Relaxed structures: R32 Ni3Se2(10-11) on Im-3m Ta(100)

5 cells of Ni3Se2(10-11) on 8 of Ta(100), with [2-31-1] along [01-1]; the film is strained by +0.0% and −1.1% in the plane and +0.6% along its normal. The learned potential PET-MAD placed the film on the substrate, for up to three pairs of terminations. DFT then relaxed up to 6 Å on each side of the interface, with the rest of the substrate held and the rest of the film rigid, and the same atoms of each slab alone.

The interface (45 Ni, 30 Se and 56 Ta atoms), relaxed in r2SCAN+rVV10:
131
Lattice="6.588 6.588 0 -6.588 6.588 0 0 0 35.84" pbc="T T F"
Ta -0.006 3.293 6.81
Ta 3.288 3.293 6.81
Ta -3.3 6.587 6.81
Ta -0.006 6.587 6.81
Ta 3.288 6.587 6.81
Ta 6.582 6.587 6.81
Ta -0.006 9.881 6.81
Ta 3.288 9.881 6.81
Ta 1.643 1.644 8.25
Ta -1.651 4.938 8.25
Ta 1.643 4.938 8.25
Ta 4.937 4.938 8.25
Ta -1.651 8.232 8.25
Ta 1.643 8.232 8.25
Ta 4.937 8.232 8.25
Ta 1.643 11.526 8.25
Ta -0.002 3.292 9.916
Ta 3.292 3.292 9.916
Ta -3.296 6.586 9.916
Ta -0.002 6.586 9.916
Ta 3.292 6.586 9.916
Ta 6.586 6.586 9.916
Ta -0.002 9.88 9.916
Ta 3.292 9.88 9.916
Ta -1.647 1.647 11.594
Ta 1.647 1.647 11.594
Ta -4.941 4.941 11.594
Ta -1.647 4.941 11.594
Ta 1.647 4.941 11.594
Ta 4.941 4.941 11.594
Ta -1.647 8.235 11.594
Ta 1.647 8.235 11.594
Ta -3.287 3.3 13.239
Ta -0.013 3.293 13.217
Ta -3.296 6.571 13.22
Ta 0.017 6.587 13.207
Ta 3.292 6.601 13.213
Ta 6.572 6.591 13.227
Ta -3.293 9.88 13.216
Ta 0.013 9.895 13.227
Ta 1.644 4.948 14.838
Ta -1.615 4.954 14.848
Ta -4.982 8.187 14.839
Ta -1.611 8.203 14.817
Ta 4.942 4.968 14.855
Ta 1.663 8.246 14.864
Ta 4.94 8.215 14.901
Ta 1.618 11.555 14.893
Ta 3.244 3.257 16.303
Ta -3.235 3.294 16.465
Ta -3.315 6.621 16.525
Ta 0.01 9.849 16.483
Ta 0.052 3.267 16.582
Ta 3.243 6.605 16.599
Ta 0.148 6.631 16.663
Ta 6.501 6.642 16.72
Ni -1.796 8.416 17.584
Ni -1.768 11.218 17.638
Se -1.586 4.973 17.66
Ni -4.838 8.269 17.707
Ni 1.809 4.617 17.822
Ni 1.861 8.452 17.788
Ni -1.622 1.913 17.919
Se 1.587 11.495 17.862
Se 4.326 6.511 18.94
Se -0.062 7.822 18.969
Se -3.268 9.474 19.054
Ni 0.449 2.9 19.221
Ni -3.072 3.885 19.163
Ni 1.986 6.601 19.349
Ni -0.206 12.066 19.361
Ni -1.537 2.341 20.435
Se 0.331 0.913 20.513
Se 1.222 4.724 20.501
Ni -3.977 7.755 20.464
Se 2.76 8.712 20.549
Ni 3.653 4.963 20.56
Se -2.609 5.913 20.56
Ni 1.36 10.543 20.56
Ni -0.348 6.378 20.694
Se -0.888 10.316 20.738
Ni -0.783 1.186 22.607
Se -1.192 3.484 22.574
Se 4.069 6.188 22.595
Ni -3.428 6.506 22.649
Se 0.151 7.524 22.64
Se -3.787 8.851 22.592
Ni 0.451 5.162 22.696
Ni 1.839 9.16 22.658
Ni -2.103 10.475 22.678
Se 1.487 11.504 22.666
Ni 0.81 2.873 23.698
Ni -3.143 4.19 23.698
Ni 2.128 6.825 23.698
Ni -1.825 8.143 23.698
Ni -0.508 12.096 23.698
Ni -1.476 2.56 24.745
Ni 3.794 5.195 24.745
Ni -0.159 6.513 24.745
Ni -4.112 7.83 24.745
Ni 1.159 10.466 24.745
Se 0.175 0.864 24.779
Se 1.493 4.817 24.779
Se -2.46 6.135 24.779
Se 2.81 8.77 24.779
Se -1.143 10.087 24.779
Ni -0.804 1.263 26.835
Se -1.232 3.644 26.803
Ni 0.514 5.216 26.835
Se 4.038 6.28 26.803
Ni -3.439 6.533 26.835
Se 0.086 7.597 26.803
Se -3.867 8.915 26.803
Ni 1.831 9.168 26.835
Ni -2.121 10.486 26.835
Se 1.403 11.55 26.803
Ni 0.726 2.957 27.931
Ni -3.227 4.275 27.931
Ni 2.044 6.91 27.931
Ni -1.909 8.228 27.931
Ni -0.592 12.181 27.931
Ni -1.671 2.53 28.77
Ni 3.6 5.165 28.77
Ni -0.353 6.483 28.77
Ni -4.306 7.801 28.77
Ni 0.965 10.436 28.77
Se 0.024 0.99 29.095
Se 1.342 4.942 29.095
Se -2.611 6.26 29.095
Se 2.659 8.895 29.095
Se -1.294 10.213 29.095

The strained slab of R32 Ni3Se2(10-11) alone (45 Ni and 30 Se atoms), relaxed in r2SCAN+rVV10:
75
Lattice="6.588 6.588 0 -6.588 6.588 0 0 0 24" pbc="T T F"
Se -1.133 3.364 6.624
Se 4.137 5.999 6.624
Se 0.184 7.317 6.624
Se -3.769 8.635 6.624
Se 1.502 11.27 6.624
Ni -0.893 1.082 6.91
Ni 0.425 5.035 6.91
Ni -3.528 6.352 6.91
Ni 1.743 8.988 6.91
Ni -2.21 10.305 6.91
Ni 0.863 2.747 7.764
Ni -3.09 4.065 7.764
Ni 2.181 6.7 7.764
Ni -1.772 8.018 7.764
Ni -0.455 11.971 7.764
Se 0.236 0.765 8.903
Ni -1.42 2.509 8.85
Se 1.554 4.718 8.903
Ni 3.85 5.144 8.85
Se -2.399 6.036 8.903
Ni -0.103 6.461 8.85
Ni -4.056 7.779 8.85
Se 2.872 8.671 8.903
Se -1.081 9.989 8.903
Ni 1.215 10.414 8.85
Se -1.146 3.559 10.918
Se 4.125 6.194 10.918
Se 0.172 7.512 10.918
Se -3.781 8.829 10.918
Se 1.49 11.464 10.918
Ni -0.783 1.23 10.957
Ni 0.535 5.183 10.957
Ni -3.418 6.501 10.957
Ni 1.852 9.136 10.957
Ni -2.1 10.453 10.957
Ni 0.837 2.868 12.002
Ni -3.116 4.185 12.002
Ni 2.155 6.82 12.002
Ni -1.798 8.138 12.002
Ni -0.481 12.091 12.002
Ni -1.449 2.555 13.05
Ni 3.821 5.19 13.05
Ni -0.132 6.508 13.05
Ni -4.085 7.825 13.05
Ni 1.186 10.461 13.05
Se 0.202 0.859 13.083
Se 1.52 4.812 13.083
Se -2.433 6.13 13.083
Se 2.837 8.765 13.083
Se -1.116 10.082 13.083
Ni -0.777 1.258 15.139
Se -1.205 3.64 15.108
Ni 0.541 5.211 15.139
Se 4.065 6.275 15.108
Ni -3.412 6.528 15.139
Se 0.113 7.593 15.108
Se -3.84 8.91 15.108
Ni 1.858 9.164 15.139
Ni -2.095 10.481 15.139
Se 1.43 11.545 15.108
Ni 0.753 2.953 16.235
Ni -3.2 4.27 16.235
Ni 2.071 6.905 16.235
Ni -1.882 8.223 16.235
Ni -0.565 12.176 16.235
Ni -1.643 2.525 17.074
Ni 3.627 5.16 17.074
Ni -0.326 6.478 17.074
Ni -4.279 7.796 17.074
Ni 0.992 10.431 17.074
Se 0.051 0.985 17.399
Se 1.369 4.938 17.399
Se -2.584 6.255 17.399
Se 2.686 8.89 17.399
Se -1.267 10.208 17.399
